Relaxed point defects in Sc6PtCl10 (P-1)

Each is one defect in a periodic cell, named by the atoms that it adds and removes. Nearby atoms may have rearranged, and its site needn't be the most stable one. Unless it was free, the lattice is the bulk crystal's, which may come from another functional.

Cl in place of one Sc atom (Cl31Pt3Sc17, charge -2), relaxed in r2SCAN:
51
Lattice="-3.3614 -5.0597 -7.8381 -7.5924 -3.0767 7.683 -8.8147 7.946 0.0294" pbc="T T T"
Pt -3.364 -5.039 -7.778
Cl -8.87 -2.206 -5.854
Sc -13.157 1.776 -5.659
Cl -5.668 -3.909 -5.098
Cl -11.114 2.331 -4.285
Cl -15.075 0.882 -4.052
Cl -7.557 0.576 -3.566
Cl -10.279 -1.913 -2.801
Cl -4.227 -1.043 -2.735
Cl -12.646 -0.105 -2.548
Cl -7.356 -2.919 -2.112
Cl -9.782 5.152 -2.091
Sc -5.558 1.11 -1.997
Sc -15.042 -0.466 -1.894
Sc -8.498 -0.735 -1.462
Cl -11.189 -4.707 -1.446
Sc -1.94 -0.597 -1.435
Cl -6.687 3.432 -1.344
Sc -12.216 -2.242 -1.204
Cl -13.209 3.428 -1.207
Cl -16.49 1.573 -0.754
Sc -5.468 -2.257 -0.705
Cl -3.296 1.664 -0.67
Sc -7.782 5.787 -0.667
Cl -9.825 1.488 -0.62
Pt -13.191 -0.102 -0.02
Pt -6.532 -0.054 0.014
Cl -16.462 -1.761 0.547
Cl -3.225 -1.625 0.599
Sc -11.948 -5.908 0.653
Cl -9.825 -1.776 0.68
Sc -14.12 2.139 0.717
Sc -7.614 2.124 0.73
Cl -13.113 -3.536 1.049
Cl -6.465 -3.501 1.411
Sc -17.789 0.433 1.395
Sc -11.154 0.473 1.375
Cl -8.741 4.479 1.389
Sc -4.601 0.587 1.497
Sc -14.194 -1.307 1.822
Cl -9.9 -5.238 1.969
Sc -7.61 -1.202 1.987
Cl -12.119 2.653 2.152
Cl -15.451 0.894 2.635
Cl -8.906 0.982 2.728
Cl -12.172 -0.826 3.431
Cl -5.785 -0.44 3.632
Cl -8.611 -2.403 4.158
Cl -14.12 3.902 5.043
Cl -11.048 2.138 5.583
Sc -6.582 -1.876 5.741

Cl in place of one Sc atom (Cl31Pt3Sc17, charge -4), loosely relaxed in r2SCAN:
51
Lattice="-3.3614 -5.0597 -7.8381 -7.5924 -3.0767 7.683 -8.8147 7.946 0.0294" pbc="T T T"
Pt -12.182 2.891 -7.586
Cl -9.094 1.166 -6.694
Cl -9.029 -2.25 -5.84
Sc -13.28 1.994 -5.33
Cl -5.771 -3.654 -5.086
Cl -12.893 -0.305 -4.277
Cl -11.236 2.649 -3.989
Cl -7.49 0.449 -3.586
Cl -15.028 1.73 -3.35
Cl -10.462 -1.709 -2.741
Cl -4.155 -1.137 -2.623
Sc -14.476 -0.511 -2.362
Cl -9.55 5.4 -2.325
Cl -7.41 -3.006 -2.053
Sc -5.518 1.035 -2.023
Sc -8.497 -0.789 -1.488
Cl -11.022 -4.702 -1.372
Cl -6.504 3.382 -1.448
Sc -1.898 -0.613 -1.29
Cl -13.023 3.545 -1.096
Sc -12.149 -2.323 -0.954
Cl -9.807 1.346 -0.809
Sc -5.484 -2.323 -0.621
Cl -3.28 1.635 -0.649
Sc -7.688 5.841 -0.608
Cl -16.683 1.777 -0.404
Pt -13.248 -0.218 -0.179
Pt -6.534 -0.123 -0.003
Sc -14.175 1.982 0.556
Sc -7.667 2.049 0.566
Sc -11.952 -5.875 0.686
Cl -9.847 -1.873 0.657
Cl -8.96 4.168 0.671
Cl -3.239 -1.611 0.86
Cl -13.228 -3.632 1.086
Sc -11.255 0.422 1.217
Cl -6.451 -3.535 1.489
Sc -4.663 0.582 1.514
Sc -17.826 0.447 1.587
Sc -14.253 -1.317 1.788
Sc -7.661 -1.242 1.978
Cl -10 -5.177 2.1
Cl -12.232 2.559 2.144
Cl -8.97 0.942 2.582
Cl -15.426 0.863 2.673
Cl -12.148 -0.957 3.374
Cl -5.853 -0.491 3.615
Cl -8.575 -2.31 4.311
Cl -13.813 4.025 5.267
Cl -10.723 2.015 5.423
Sc -6.486 -1.874 5.924

Cl in place of one Sc atom (Cl31Pt3Sc17, charge -1, atomic moments summing to 0.7 μB), loosely relaxed in r2SCAN:
51
Lattice="-3.3614 -5.0597 -7.8381 -7.5924 -3.0767 7.683 -8.8147 7.946 0.0294" pbc="T T T"
Pt -3.381 -5.029 -7.78
Cl -8.869 -2.21 -5.844
Sc -13.155 1.769 -5.666
Cl -5.668 -3.924 -5.098
Cl -11.118 2.306 -4.284
Cl -15.088 0.853 -4.078
Cl -7.548 0.604 -3.571
Cl -10.289 -1.91 -2.808
Cl -4.232 -1.034 -2.739
Cl -12.668 -0.116 -2.531
Cl -7.354 -2.911 -2.128
Cl -9.78 5.155 -2.094
Sc -5.552 1.117 -1.987
Sc -15.082 -0.439 -1.939
Sc -8.494 -0.736 -1.476
Sc -1.947 -0.6 -1.451
Cl -11.197 -4.704 -1.434
Cl -6.685 3.435 -1.335
Sc -12.148 -2.247 -1.176
Cl -13.226 3.384 -1.199
Cl -16.473 1.568 -0.761
Sc -5.462 -2.262 -0.721
Cl -3.29 1.666 -0.658
Sc -7.794 5.792 -0.668
Cl -9.835 1.48 -0.595
Pt -13.171 -0.075 -0.037
Pt -6.538 -0.062 0.011
Cl -16.432 -1.743 0.533
Cl -3.221 -1.623 0.588
Sc -11.95 -5.905 0.675
Cl -9.841 -1.776 0.673
Sc -14.174 2.139 0.715
Sc -7.602 2.127 0.737
Cl -13.089 -3.473 1.047
Cl -6.464 -3.515 1.389
Sc -17.804 0.426 1.404
Sc -11.11 0.462 1.404
Cl -8.739 4.48 1.384
Sc -4.603 0.586 1.498
Sc -14.205 -1.283 1.838
Cl -9.89 -5.241 1.967
Sc -7.6 -1.214 1.989
Cl -12.15 2.601 2.135
Cl -15.45 0.893 2.635
Cl -8.902 0.964 2.739
Cl -12.168 -0.825 3.417
Cl -5.784 -0.452 3.632
Cl -8.609 -2.397 4.155
Cl -14.118 3.901 5.036
Sc -6.595 -1.875 5.736
Cl -11.023 2.188 5.65

Cl in place of one Sc atom (Cl31Pt3Sc17, charge -3, atomic moments summing to 0.6 μB), relaxed in r2SCAN:
51
Lattice="-3.3614 -5.0597 -7.8381 -7.5924 -3.0767 7.683 -8.8147 7.946 0.0294" pbc="T T T"
Pt -12.173 2.889 -7.59
Cl -9.034 -2.261 -5.824
Sc -13.275 1.99 -5.342
Cl -5.773 -3.655 -5.1
Cl -12.926 -0.326 -4.275
Cl -11.233 2.617 -3.998
Cl -7.477 0.478 -3.588
Cl -15.023 1.748 -3.342
Cl -10.485 -1.672 -2.733
Cl -4.156 -1.136 -2.618
Sc -14.524 -0.502 -2.409
Cl -9.551 5.38 -2.308
Cl -7.42 -2.998 -2.056
Sc -5.51 1.038 -2.01
Sc -8.486 -0.782 -1.495
Cl -11.032 -4.708 -1.38
Cl -6.503 3.376 -1.434
Sc -1.891 -0.62 -1.294
Cl -13.06 3.496 -1.081
Sc -12.126 -2.335 -0.974
Cl -9.849 1.332 -0.769
Sc -5.483 -2.32 -0.634
Cl -3.276 1.628 -0.644
Sc -7.685 5.833 -0.612
Cl -16.677 1.777 -0.403
Pt -13.252 -0.199 -0.196
Pt -6.536 -0.125 -0.004
Sc -14.22 2.018 0.596
Sc -7.65 2.054 0.576
Sc -11.938 -5.886 0.691
Cl -9.863 -1.868 0.653
Cl -8.938 4.17 0.698
Cl -16.628 -1.884 0.944
Cl -3.237 -1.617 0.852
Cl -13.202 -3.596 1.072
Sc -11.246 0.414 1.249
Cl -6.455 -3.537 1.479
Sc -4.661 0.575 1.515
Sc -17.824 0.443 1.591
Sc -14.23 -1.288 1.783
Sc -7.655 -1.245 1.982
Cl -9.993 -5.186 2.098
Cl -12.231 2.546 2.127
Cl -8.978 0.928 2.592
Cl -15.411 0.866 2.677
Cl -12.147 -0.943 3.357
Cl -5.85 -0.502 3.609
Cl -8.562 -2.323 4.311
Cl -13.818 4.022 5.242
Cl -10.747 2.042 5.467
Sc -6.487 -1.882 5.911

Cl in place of one Pt atom (Cl31Pt2Sc18, charge +1), loosely relaxed in r2SCAN:
51
Lattice="-3.3614 -5.0597 -7.8381 -7.5924 -3.0767 7.683 -8.8147 7.946 0.0294" pbc="T T T"
Sc -13.151 1.757 -5.892
Cl -8.931 -2.296 -5.687
Cl -5.584 -4.051 -5.167
Cl -11.149 2.217 -4.372
Cl -14.168 0.594 -3.696
Cl -7.576 0.624 -3.584
Cl -10.841 -1.123 -2.8
Cl -4.181 -1.03 -2.7
Cl -7.584 -2.86 -2.229
Sc -12.165 1.052 -2.098
Cl -9.825 5.217 -2.076
Sc -5.56 1.132 -2.018
Sc -15.14 -0.756 -1.636
Cl -10.99 -4.725 -1.475
Sc -8.542 -0.658 -1.515
Sc -1.938 -0.55 -1.38
Cl -13.243 3.361 -1.371
Cl -6.703 3.467 -1.307
Sc -12.195 -2.354 -0.907
Sc -5.595 -2.253 -0.843
Cl -16.568 1.464 -0.796
Cl -9.897 1.574 -0.719
Sc -7.842 5.814 -0.7
Cl -3.237 1.651 -0.635
Pt -13.191 -0.151 -0.127
Pt -6.571 -0.046 -0.02
Sc -11.921 -6.015 0.548
Cl -16.53 -1.851 0.487
Cl -9.873 -1.771 0.574
Cl -3.202 -1.666 0.646
Sc -14.18 2.05 0.696
Sc -7.574 2.154 0.76
Cl -13.065 -3.666 1.16
Cl -6.522 -3.56 1.231
Sc -17.831 0.348 1.229
Cl -8.778 4.524 1.319
Sc -11.225 0.462 1.373
Sc -4.626 0.555 1.489
Cl -9.937 -5.418 1.924
Sc -14.206 -1.328 1.871
Sc -7.603 -1.248 1.95
Cl -12.192 2.66 2.085
Cl -15.592 0.828 2.555
Cl -8.925 0.926 2.657
Cl -12.189 -0.824 3.437
Cl -5.6 -0.792 3.55
Cl -8.616 -2.419 4.22
Cl -14.181 3.853 5.016
Cl -10.836 2.095 5.536
Sc -6.614 -1.955 5.74
Cl -16.405 4.863 7.697

Cl in place of one Pt atom (Cl31Pt2Sc18, charge -1), relaxed in r2SCAN:
51
Lattice="-3.3614 -5.0597 -7.8381 -7.5924 -3.0767 7.683 -8.8147 7.946 0.0294" pbc="T T T"
Sc -12.996 1.698 -5.855
Cl -8.928 -2.302 -5.669
Cl -5.552 -4.066 -5.218
Cl -11.116 2.265 -4.206
Cl -14.177 0.581 -3.678
Cl -7.588 0.615 -3.579
Cl -10.844 -1.117 -2.803
Cl -4.195 -1.014 -2.713
Cl -7.561 -2.864 -2.209
Sc -12.188 1.041 -2.103
Sc -5.561 1.141 -2.014
Cl -9.808 5.284 -2.004
Sc -15.174 -0.749 -1.585
Cl -10.954 -4.597 -1.509
Sc -8.544 -0.667 -1.487
Sc -1.924 -0.394 -1.406
Cl -13.265 3.362 -1.371
Cl -6.689 3.458 -1.308
Sc -12.193 -2.333 -0.886
Sc -5.552 -2.233 -0.824
Cl -16.592 1.421 -0.771
Cl -9.885 1.573 -0.726
Cl -3.323 1.74 -0.644
Sc -7.817 5.83 -0.54
Pt -13.198 -0.137 -0.101
Pt -6.564 -0.055 -0.029
Sc -11.946 -6.02 0.409
Cl -16.439 -1.932 0.512
Cl -9.877 -1.766 0.596
Cl -3.172 -1.612 0.641
Sc -14.211 2.041 0.694
Sc -7.571 2.14 0.755
Cl -13.073 -3.651 1.179
Cl -6.498 -3.553 1.241
Sc -17.84 0.201 1.275
Sc -11.218 0.476 1.357
Cl -8.807 4.405 1.378
Sc -4.588 0.558 1.455
Cl -9.953 -5.475 1.872
Sc -14.202 -1.333 1.883
Sc -7.575 -1.232 1.974
Cl -12.203 2.67 2.082
Cl -15.568 0.822 2.582
Cl -8.918 0.925 2.675
Cl -12.174 -0.808 3.448
Cl -5.586 -0.771 3.548
Cl -8.648 -2.457 4.076
Cl -14.209 3.875 5.087
Cl -10.836 2.11 5.538
Sc -6.767 -1.891 5.725
Cl -16.405 4.868 7.71

Cl in place of one Pt atom (Cl31Pt2Sc18, charge -3), relaxed in r2SCAN:
51
Lattice="-3.3614 -5.0597 -7.8381 -7.5924 -3.0767 7.683 -8.8147 7.946 0.0294" pbc="T T T"
Sc -13.061 1.708 -6.023
Cl -8.89 -2.25 -5.722
Cl -5.552 -4.088 -5.233
Cl -11.161 2.229 -4.312
Cl -14.234 0.606 -3.68
Cl -7.59 0.625 -3.591
Cl -10.846 -1.117 -2.809
Cl -4.178 -1.042 -2.701
Cl -7.57 -2.852 -2.227
Sc -12.223 1.021 -2.149
Cl -9.839 5.159 -2.085
Sc -5.544 1.15 -2.003
Cl -11.031 -4.535 -1.503
Sc -15.228 -0.725 -1.546
Sc -8.551 -0.642 -1.479
Cl -13.264 3.372 -1.375
Cl -6.619 3.44 -1.414
Sc -1.905 -0.525 -1.302
Sc -12.239 -2.332 -0.874
Sc -5.559 -2.228 -0.814
Cl -16.529 1.536 -0.808
Cl -9.903 1.592 -0.758
Cl -3.262 1.708 -0.69
Sc -7.935 5.515 -0.468
Pt -13.205 -0.106 -0.103
Pt -6.571 -0.073 -0.036
Sc -11.84 -6.15 0.399
Cl -16.497 -1.932 0.535
Cl -9.875 -1.757 0.598
Cl -3.255 -1.706 0.672
Sc -14.22 2.046 0.692
Sc -7.555 2.232 0.702
Cl -13.092 -3.667 1.185
Sc -17.847 0.314 1.186
Cl -6.513 -3.547 1.259
Sc -11.214 0.474 1.337
Sc -4.554 0.575 1.389
Cl -8.85 4.335 1.566
Sc -14.212 -1.363 1.849
Cl -9.966 -5.437 1.946
Sc -7.564 -1.17 2.005
Cl -12.216 2.667 2.099
Cl -15.577 0.825 2.583
Cl -8.929 0.945 2.667
Cl -12.164 -0.842 3.421
Cl -5.566 -0.693 3.551
Cl -8.618 -2.421 4.152
Cl -14.203 3.883 5.129
Cl -10.868 2.118 5.526
Sc -6.703 -1.717 5.761
Cl -16.203 4.718 7.498

Cl in place of one Pt atom (Cl31Pt2Sc18, charge -2, atomic moments summing to 0.7 μB), relaxed in r2SCAN:
51
Lattice="-3.3614 -5.0597 -7.8381 -7.5924 -3.0767 7.683 -8.8147 7.946 0.0294" pbc="T T T"
Sc -13.056 1.712 -5.996
Cl -8.911 -2.258 -5.719
Cl -5.555 -4.087 -5.248
Cl -11.169 2.242 -4.287
Cl -14.217 0.604 -3.672
Cl -7.587 0.621 -3.589
Cl -10.853 -1.109 -2.801
Cl -4.183 -1.035 -2.708
Cl -7.567 -2.851 -2.221
Sc -12.21 1.038 -2.127
Sc -5.546 1.14 -2.015
Cl -9.838 5.172 -2.029
Sc -15.198 -0.729 -1.586
Cl -11.019 -4.543 -1.505
Sc -8.549 -0.647 -1.487
Cl -13.268 3.365 -1.372
Cl -6.623 3.434 -1.393
Sc -1.905 -0.489 -1.347
Sc -12.22 -2.333 -0.871
Sc -5.557 -2.231 -0.819
Cl -16.548 1.49 -0.783
Cl -9.899 1.592 -0.751
Cl -3.272 1.699 -0.671
Sc -7.893 5.553 -0.461
Pt -13.209 -0.117 -0.11
Pt -6.565 -0.063 -0.039
Sc -11.862 -6.129 0.4
Cl -16.474 -1.924 0.53
Cl -9.877 -1.759 0.592
Cl -3.228 -1.673 0.636
Sc -14.224 2.046 0.693
Sc -7.567 2.214 0.709
Cl -13.097 -3.654 1.18
Cl -6.513 -3.545 1.25
Sc -17.851 0.276 1.231
Sc -11.219 0.477 1.339
Sc -4.584 0.575 1.422
Cl -8.851 4.34 1.542
Cl -9.953 -5.447 1.903
Sc -14.196 -1.351 1.866
Sc -7.58 -1.188 1.978
Cl -12.22 2.665 2.087
Cl -15.571 0.818 2.582
Cl -8.929 0.933 2.659
Cl -12.159 -0.83 3.424
Cl -5.575 -0.714 3.53
Cl -8.633 -2.427 4.129
Cl -14.205 3.884 5.14
Cl -10.853 2.117 5.54
Sc -6.728 -1.738 5.726
Cl -16.225 4.74 7.52
